Relaxed structures from a DFT study of BH3 adsorbed on Mo(110) precovered with 10.7 O per nm²

They can include metastable forms and reference structures, such as a clean host or a free molecule. Learned potentials proposed many of the starting structures, and made any amorphous part.

A slab (BH3Mo64O12), relaxed in rev-vdW-DF2 with the first 32 atoms held:
80
Lattice="10.9074 0 0 -3.6358 10.2836 0 0 0 22.5" pbc="T T F"
Mo 0 0 6
Mo 2.727 0 6
Mo 5.454 0 6
Mo 8.181 0 6
Mo -0.909 2.571 6
Mo 1.818 2.571 6
Mo 4.545 2.571 6
Mo 7.272 2.571 6
Mo -1.818 5.142 6
Mo 0.909 5.142 6
Mo 3.636 5.142 6
Mo 6.363 5.142 6
Mo -2.727 7.713 6
Mo 0 7.713 6
Mo 2.727 7.713 6
Mo 5.454 7.713 6
Mo 0.909 1.285 8.226
Mo 3.636 1.285 8.226
Mo 6.363 1.285 8.226
Mo 9.089 1.285 8.226
Mo 0 3.856 8.226
Mo 2.727 3.856 8.226
Mo 5.454 3.856 8.226
Mo 8.181 3.856 8.226
Mo -0.909 6.427 8.226
Mo 1.818 6.427 8.226
Mo 4.545 6.427 8.226
Mo 7.272 6.427 8.226
Mo -1.818 8.998 8.226
Mo 0.909 8.998 8.226
Mo 3.636 8.998 8.226
Mo 6.363 8.998 8.226
Mo 0.001 0.001 10.449
Mo 3.688 5.131 10.448
Mo 2.807 7.716 10.447
Mo -0.909 10.27 10.405
Mo 4.562 10.28 10.449
Mo 5.476 0.005 10.452
Mo 1.787 2.568 10.466
Mo 4.488 2.569 10.45
Mo 7.211 2.577 10.531
Mo 9.977 2.578 10.536
Mo -1.77 5.106 10.52
Mo 0.963 5.11 10.504
Mo 6.396 5.133 10.461
Mo -2.655 7.718 10.463
Mo 0.088 7.729 10.452
Mo 5.522 7.716 10.46
Mo 3.585 1.189 12.555
Mo -0.538 6.44 12.647
Mo 4.902 6.457 12.649
Mo 0.902 1.146 12.673
Mo 6.268 1.213 12.668
Mo 9.026 1.187 12.681
Mo 5.032 3.809 12.736
Mo 2.205 6.436 12.654
Mo 7.636 6.471 12.666
Mo -1.707 8.95 12.664
Mo 0.982 8.951 12.674
Mo 3.722 8.975 12.724
Mo 6.478 8.957 12.721
Mo 2.265 3.798 12.805
Mo 7.724 3.842 12.857
Mo -0.486 3.854 12.985
O 3.565 5.123 13.666
O 6.353 5.127 13.692
O 0.834 5.272 13.738
O -1.856 5.272 13.756
O 7.596 0.333 13.879
O 10.402 0.317 13.883
O 0.975 2.746 13.879
O 9.015 2.781 13.94
O 5.08 8.032 13.91
O -0.374 8.07 13.883
O 2.313 8.06 13.889
O 7.86 8.065 13.906
B 4.756 2.037 14.26
H 3.68 1.439 14.56
H 5.768 1.429 14.642
H 4.807 3.204 14.687

A slab (BH3Mo64O12), relaxed in rev-vdW-DF2 with the first 32 atoms held:
80
Lattice="10.9074 0 0 -3.6358 10.2836 0 0 0 22.5" pbc="T T F"
Mo 0 0 6
Mo 2.727 0 6
Mo 5.454 0 6
Mo 8.181 0 6
Mo -0.909 2.571 6
Mo 1.818 2.571 6
Mo 4.545 2.571 6
Mo 7.272 2.571 6
Mo -1.818 5.142 6
Mo 0.909 5.142 6
Mo 3.636 5.142 6
Mo 6.363 5.142 6
Mo -2.727 7.713 6
Mo 0 7.713 6
Mo 2.727 7.713 6
Mo 5.454 7.713 6
Mo 0.909 1.285 8.226
Mo 3.636 1.285 8.226
Mo 6.363 1.285 8.226
Mo 9.089 1.285 8.226
Mo 0 3.856 8.226
Mo 2.727 3.856 8.226
Mo 5.454 3.856 8.226
Mo 8.181 3.856 8.226
Mo -0.909 6.427 8.226
Mo 1.818 6.427 8.226
Mo 4.545 6.427 8.226
Mo 7.272 6.427 8.226
Mo -1.818 8.998 8.226
Mo 0.909 8.998 8.226
Mo 3.636 8.998 8.226
Mo 6.363 8.998 8.226
Mo 4.555 2.57 10.442
Mo 6.376 5.15 10.426
Mo -0.897 10.249 10.448
Mo 0.004 0 10.474
Mo -0.901 2.55 10.479
Mo 1.842 2.54 10.488
Mo 7.264 2.566 10.47
Mo -1.807 5.118 10.489
Mo 0.957 5.095 10.502
Mo 3.682 5.107 10.454
Mo -2.705 7.701 10.473
Mo 0.039 7.67 10.485
Mo 2.781 7.671 10.474
Mo 5.467 7.731 10.457
Mo 1.847 10.27 10.472
Mo 4.558 10.279 10.463
Mo 6.356 1.254 12.605
Mo 7.384 6.478 12.645
Mo 0.988 8.795 12.635
Mo 3.69 1.095 12.669
Mo 0.972 1.163 12.732
Mo 0.084 3.774 12.734
Mo 5.436 3.875 12.653
Mo 8.201 3.919 12.669
Mo 2.021 6.203 12.72
Mo -0.758 6.35 12.742
Mo 4.789 6.516 12.697
Mo -1.725 8.936 12.729
Mo 3.664 9.009 12.738
Mo 6.46 9.03 12.711
Mo 9.083 1.324 12.752
Mo 2.787 3.556 12.77
O 3.697 5.144 13.711
O 2.316 7.931 13.843
O 2.318 0.264 13.934
O 7.613 0.402 13.881
O 10.411 0.38 13.928
O 1.364 2.809 13.944
O 9.476 2.977 13.887
O 0.569 5.412 13.91
O 8.636 5.519 13.866
O -0.384 7.998 13.898
O 7.748 8.042 13.894
O 5.038 8.075 13.904
H 4.957 1.177 14.243
B 4.628 2.467 14.306
H 5.735 3.135 14.42
H 4.056 2.609 15.356

A slab (BH3Mo64O12), relaxed in rev-vdW-DF2 with the first 32 atoms held:
80
Lattice="10.9074 0 0 -3.6358 10.2836 0 0 0 22.5" pbc="T T F"
Mo 0 0 6
Mo 2.727 0 6
Mo 5.454 0 6
Mo 8.181 0 6
Mo -0.909 2.571 6
Mo 1.818 2.571 6
Mo 4.545 2.571 6
Mo 7.272 2.571 6
Mo -1.818 5.142 6
Mo 0.909 5.142 6
Mo 3.636 5.142 6
Mo 6.363 5.142 6
Mo -2.727 7.713 6
Mo 0 7.713 6
Mo 2.727 7.713 6
Mo 5.454 7.713 6
Mo 0.909 1.285 8.226
Mo 3.636 1.285 8.226
Mo 6.363 1.285 8.226
Mo 9.089 1.285 8.226
Mo 0 3.856 8.226
Mo 2.727 3.856 8.226
Mo 5.454 3.856 8.226
Mo 8.181 3.856 8.226
Mo -0.909 6.427 8.226
Mo 1.818 6.427 8.226
Mo 4.545 6.427 8.226
Mo 7.272 6.427 8.226
Mo -1.818 8.998 8.226
Mo 0.909 8.998 8.226
Mo 3.636 8.998 8.226
Mo 6.363 8.998 8.226
Mo -2.647 7.718 10.446
Mo 4.56 10.273 10.441
Mo 0.011 0 10.474
Mo 2.736 0.011 10.451
Mo 5.462 0.016 10.48
Mo 1.78 2.559 10.459
Mo 4.5 2.564 10.463
Mo 7.21 2.578 10.537
Mo 9.958 2.574 10.474
Mo -1.774 5.108 10.5
Mo 0.96 5.122 10.458
Mo 3.682 5.113 10.467
Mo 6.4 5.133 10.462
Mo 0.083 7.724 10.455
Mo 2.808 7.706 10.455
Mo 5.53 7.711 10.463
Mo 7.675 6.474 12.645
Mo 0.836 1.215 12.662
Mo 3.535 1.197 12.737
Mo 6.271 1.224 12.665
Mo 9.013 1.183 12.664
Mo 2.329 3.778 12.684
Mo 5.118 3.778 12.742
Mo -0.487 6.422 12.672
Mo 2.24 6.415 12.677
Mo 4.93 6.444 12.663
Mo -1.687 8.922 12.693
Mo 1.04 8.906 12.662
Mo 6.494 8.941 12.722
Mo 3.74 8.972 12.726
Mo -0.348 3.762 12.813
Mo 7.781 3.863 12.866
O 0.931 5.068 13.688
O 3.611 5.119 13.662
O 6.391 5.139 13.692
O -1.841 5.326 13.729
O 2.154 0.276 13.873
O 7.609 0.323 13.887
O 10.384 0.344 13.871
O 9.153 2.802 13.866
O -0.322 8.04 13.888
O 2.349 8.026 13.903
O 5.101 8.024 13.909
O 7.839 8.028 13.924
B 4.869 2.13 14.341
H 5.888 1.479 14.622
H 5.008 3.305 14.711
H 3.871 1.615 14.84

A slab (BH3Mo64O12), relaxed in rev-vdW-DF2 with the first 32 atoms held:
80
Lattice="10.9074 0 0 -3.6358 10.2836 0 0 0 22.5" pbc="T T F"
Mo 0 0 6
Mo 2.727 0 6
Mo 5.454 0 6
Mo 8.181 0 6
Mo -0.909 2.571 6
Mo 1.818 2.571 6
Mo 4.545 2.571 6
Mo 7.272 2.571 6
Mo -1.818 5.142 6
Mo 0.909 5.142 6
Mo 3.636 5.142 6
Mo 6.363 5.142 6
Mo -2.727 7.713 6
Mo 0 7.713 6
Mo 2.727 7.713 6
Mo 5.454 7.713 6
Mo 0.909 1.285 8.226
Mo 3.636 1.285 8.226
Mo 6.363 1.285 8.226
Mo 9.089 1.285 8.226
Mo 0 3.856 8.226
Mo 2.727 3.856 8.226
Mo 5.454 3.856 8.226
Mo 8.181 3.856 8.226
Mo -0.909 6.427 8.226
Mo 1.818 6.427 8.226
Mo 4.545 6.427 8.226
Mo 7.272 6.427 8.226
Mo -1.818 8.998 8.226
Mo 0.909 8.998 8.226
Mo 3.636 8.998 8.226
Mo 6.363 8.998 8.226
Mo 4.565 2.542 10.44
Mo 6.375 5.142 10.426
Mo -2.708 7.712 10.441
Mo -0.904 10.274 10.447
Mo 0.002 0.001 10.484
Mo -0.885 2.555 10.464
Mo 1.84 2.553 10.487
Mo 7.277 2.561 10.486
Mo -1.793 5.125 10.451
Mo 0.962 5.105 10.497
Mo 3.68 5.105 10.495
Mo 0.025 7.697 10.48
Mo 2.771 7.683 10.486
Mo 5.478 7.697 10.49
Mo 1.843 10.268 10.469
Mo 4.574 10.267 10.476
Mo 8.258 3.865 12.565
Mo 3.693 1.136 12.681
Mo 0.957 1.218 12.724
Mo 6.373 1.243 12.658
Mo 2.854 3.704 12.73
Mo 0.035 3.841 12.749
Mo 5.542 3.785 12.716
Mo 1.974 6.33 12.73
Mo -0.789 6.397 12.655
Mo 4.698 6.374 12.743
Mo 7.441 6.414 12.671
Mo -1.759 8.94 12.697
Mo 0.963 8.875 12.661
Mo 6.452 8.954 12.721
Mo 9.087 1.28 12.757
Mo 3.665 8.96 12.754
O 6.205 5.334 13.844
O 2.298 0.263 13.889
O 7.684 0.32 13.891
O 10.423 0.335 13.899
O 1.407 2.889 13.885
O 9.448 2.991 13.882
O 3.287 5.365 13.874
O 0.474 5.473 13.886
O -0.424 7.996 13.862
O 2.257 8.013 13.899
O 5.026 8.004 13.896
O 7.781 7.984 13.905
B 4.911 2.258 14.309
H 5.926 1.547 14.546
H 3.945 1.734 14.843
H 5.106 3.385 14.766

A slab (BH3Mo64O12), relaxed in rev-vdW-DF2 with the first 32 atoms held:
80
Lattice="10.9074 0 0 -3.6358 10.2836 0 0 0 22.5" pbc="T T F"
Mo 0 0 6
Mo 2.727 0 6
Mo 5.454 0 6
Mo 8.181 0 6
Mo -0.909 2.571 6
Mo 1.818 2.571 6
Mo 4.545 2.571 6
Mo 7.272 2.571 6
Mo -1.818 5.142 6
Mo 0.909 5.142 6
Mo 3.636 5.142 6
Mo 6.363 5.142 6
Mo -2.727 7.713 6
Mo 0 7.713 6
Mo 2.727 7.713 6
Mo 5.454 7.713 6
Mo 0.909 1.285 8.226
Mo 3.636 1.285 8.226
Mo 6.363 1.285 8.226
Mo 9.089 1.285 8.226
Mo 0 3.856 8.226
Mo 2.727 3.856 8.226
Mo 5.454 3.856 8.226
Mo 8.181 3.856 8.226
Mo -0.909 6.427 8.226
Mo 1.818 6.427 8.226
Mo 4.545 6.427 8.226
Mo 7.272 6.427 8.226
Mo -1.818 8.998 8.226
Mo 0.909 8.998 8.226
Mo 3.636 8.998 8.226
Mo 6.363 8.998 8.226
Mo 6.349 5.138 10.448
Mo 5.46 7.716 10.444
Mo 4.561 10.273 10.435
Mo 5.423 0.051 10.533
Mo 10.023 2.498 10.457
Mo 1.846 2.559 10.463
Mo 4.525 2.631 10.478
Mo 7.263 2.551 10.468
Mo 0.924 5.104 10.453
Mo 9.093 5.058 10.461
Mo 3.638 5.189 10.46
Mo 8.194 7.638 10.463
Mo 0.037 7.689 10.514
Mo 2.728 7.742 10.478
Mo -3.607 10.226 10.457
Mo -0.888 10.262 10.475
Mo 6.388 1.349 12.628
Mo 3.722 9.066 12.641
Mo 0.992 0.93 12.659
Mo 9.143 1.219 12.727
Mo 0.134 3.516 12.653
Mo 8.239 3.786 12.68
Mo 5.465 3.946 12.702
Mo 2.659 4.235 12.668
Mo -0.782 6.043 12.678
Mo 7.342 6.341 12.663
Mo -1.732 8.627 12.666
Mo 6.454 8.908 12.705
Mo 3.54 1.669 12.759
Mo 4.626 6.519 12.756
Mo 1.7 6.867 12.791
Mo 0.742 9.431 12.878
O 1.787 2.597 13.673
O 0.954 5.202 13.688
O -0.172 7.689 13.745
O -0.911 10.281 13.724
O 2.205 8.488 13.845
O 10.479 0.239 13.916
O 7.679 0.403 13.851
O 9.527 2.847 13.9
O 4.08 5.012 13.884
O 8.628 5.383 13.878
O 7.737 7.899 13.903
O 4.989 8.084 13.904
B 5.19 2.389 14.313
H 6.006 1.516 14.609
H 5.667 3.507 14.644
H 4.082 2.133 14.796

A slab (Mo64O12), relaxed in rev-vdW-DF2 with the first 32 atoms held:
76
Lattice="10.9074 0 0 -3.6358 10.2836 0 0 0 22.5" pbc="T T F"
Mo 0 0 6
Mo 2.727 0 6
Mo 5.454 0 6
Mo 8.181 0 6
Mo -0.909 2.571 6
Mo 1.818 2.571 6
Mo 4.545 2.571 6
Mo 7.272 2.571 6
Mo -1.818 5.142 6
Mo 0.909 5.142 6
Mo 3.636 5.142 6
Mo 6.363 5.142 6
Mo -2.727 7.713 6
Mo 0 7.713 6
Mo 2.727 7.713 6
Mo 5.454 7.713 6
Mo 0.909 1.285 8.226
Mo 3.636 1.285 8.226
Mo 6.363 1.285 8.226
Mo 9.089 1.285 8.226
Mo 0 3.856 8.226
Mo 2.727 3.856 8.226
Mo 5.454 3.856 8.226
Mo 8.181 3.856 8.226
Mo -0.909 6.427 8.226
Mo 1.818 6.427 8.226
Mo 4.545 6.427 8.226
Mo 7.272 6.427 8.226
Mo -1.818 8.998 8.226
Mo 0.909 8.998 8.226
Mo 3.636 8.998 8.226
Mo 6.363 8.998 8.226
Mo 4.552 2.545 10.406
Mo 6.37 5.129 10.446
Mo 0.006 0.001 10.488
Mo -0.886 2.551 10.472
Mo 1.832 2.556 10.477
Mo 7.286 2.555 10.469
Mo -1.799 5.128 10.459
Mo 0.955 5.111 10.495
Mo 3.672 5.11 10.483
Mo -2.711 7.714 10.459
Mo 0.025 7.703 10.484
Mo 2.779 7.683 10.494
Mo 5.482 7.694 10.495
Mo -0.896 10.28 10.466
Mo 1.85 10.266 10.456
Mo 4.582 10.261 10.47
Mo 3.716 1.164 12.64
Mo 6.348 1.254 12.583
Mo 8.238 3.863 12.575
Mo 0.962 1.224 12.736
Mo 2.866 3.695 12.703
Mo 0.029 3.842 12.748
Mo 5.534 3.757 12.654
Mo 1.989 6.33 12.731
Mo -0.784 6.406 12.658
Mo 7.45 6.426 12.7
Mo 0.972 8.884 12.666
Mo -1.749 8.955 12.723
Mo 6.447 8.964 12.735
Mo 9.091 1.289 12.753
Mo 4.714 6.363 12.757
Mo 3.67 8.957 12.753
O 6.24 5.213 13.829
O 2.382 0.317 13.885
O 10.42 0.342 13.909
O 7.595 0.384 13.866
O 1.42 2.886 13.875
O 9.44 2.993 13.889
O 3.322 5.344 13.865
O 0.482 5.474 13.879
O -0.415 8 13.873
O 2.264 8.016 13.901
O 5.03 8.003 13.905
O 7.786 7.996 13.923
